Relaxed structures: P6/mmm TiB2(10-11) on P-6m2 NbN(10-10)

2 cells of TiB2(10-11) on 3 of NbN(10-10), with [1-210] along [1-210]; the film is strained by +3.8% and −2.6% in the plane and +0.1% along its normal. The learned potential PET-MAD placed the film on the substrate, for up to three pairs of terminations. DFT then relaxed up to 6 Å on each side of the interface, with the rest of the substrate held and the rest of the film rigid, and the same atoms of each slab alone.

The interface (24 B, 15 N, 15 Nb and 12 Ti atoms), relaxed in r2SCAN+rVV10:
66
Lattice="0 2.9481 0 -8.6183 0 0 0 0 38.4" pbc="T T F"
Nb -5.746 2.946 7.55
Nb -2.873 2.946 7.55
Nb 0 2.946 7.55
N -7.184 1.471 8.393
N -4.311 1.471 8.393
N -1.439 1.471 8.393
Nb -5.747 1.473 10.077
Nb -2.874 1.473 10.077
Nb -0.001 1.473 10.077
N -7.185 2.947 10.938
N -4.312 2.947 10.938
N -1.439 2.947 10.938
Nb -5.745 0 12.641
Nb -2.873 0 12.641
Nb 0 0 12.641
N -7.182 1.474 13.492
N -4.309 1.474 13.492
N -1.436 1.474 13.492
Nb -8.616 1.474 15.172
Nb -5.745 1.474 15.237
Nb -2.881 1.474 15.18
N -1.451 2.948 16.011
N -7.17 2.948 16.068
N -4.306 2.948 16.054
Nb -2.876 2.947 17.722
Nb -0.007 2.948 17.668
Nb -5.743 2.947 17.903
N -4.22 1.473 18.418
N -1.408 1.473 18.401
N -7.353 1.474 18.588
B -1.468 1.472 19.905
B -5.577 2.947 20.344
Ti -3.868 1.473 20.442
Ti -7.809 2.947 20.409
B -1.957 2.946 20.681
B -6.101 1.473 20.948
B -2.996 2.946 22.118
B -7.294 1.472 22.186
Ti -1.124 1.472 22.367
Ti -5.431 2.946 22.57
B -3.553 1.472 22.827
B -7.89 2.946 22.812
B -4.665 1.472 24.206
B -0.402 2.946 24.159
Ti -7.16 1.472 24.529
Ti -2.811 2.946 24.512
B -0.949 1.472 24.861
B -5.258 2.946 24.861
B -2.09 1.472 26.212
B -6.399 2.947 26.212
Ti -4.532 1.473 26.553
Ti -0.223 2.947 26.553
B -6.976 1.473 26.878
B -2.667 2.947 26.878
B -8.097 1.473 28.245
B -3.788 2.947 28.245
Ti -1.919 1.473 28.555
Ti -6.229 2.947 28.555
B -4.365 1.473 28.924
B -0.056 2.947 28.924
B -1.171 0 30.377
B -5.48 1.474 30.377
Ti -7.858 1.473 30.555
Ti -3.549 2.947 30.555
B -1.84 1.473 30.852
B -6.149 2.947 30.852

The strained slab of P6/mmm TiB2(10-11) alone (24 B and 12 Ti atoms), relaxed in r2SCAN+rVV10:
36
Lattice="0 2.9481 0 -8.6183 0 0 0 0 24" pbc="T T F"
B -1.209 1.469 6.675
B -5.518 2.943 6.675
Ti -3.809 1.469 6.961
Ti -8.118 2.943 6.961
B -6.186 1.469 7.154
B -1.877 2.943 7.154
B -7.333 1.469 8.584
B -3.024 2.943 8.584
Ti -1.164 1.469 8.974
Ti -5.473 2.943 8.974
B -3.598 1.469 9.279
B -7.907 2.943 9.279
B -4.713 1.469 10.652
B -0.404 2.943 10.652
Ti -7.169 1.469 10.976
Ti -2.86 2.943 10.976
B -0.979 1.469 11.324
B -5.288 2.943 11.324
B -2.12 1.469 12.674
B -6.429 2.943 12.674
Ti -4.562 1.47 13.016
Ti -0.253 2.944 13.016
B -7.006 1.47 13.34
B -2.697 2.944 13.34
B -8.127 1.47 14.708
B -3.818 2.944 14.708
Ti -1.95 1.47 15.018
Ti -6.259 2.944 15.018
B -4.396 1.47 15.387
B -0.086 2.944 15.387
B -5.51 1.471 16.84
B -1.201 2.945 16.84
Ti -7.888 1.47 17.018
Ti -3.579 2.944 17.018
B -1.87 1.47 17.315
B -6.179 2.944 17.315
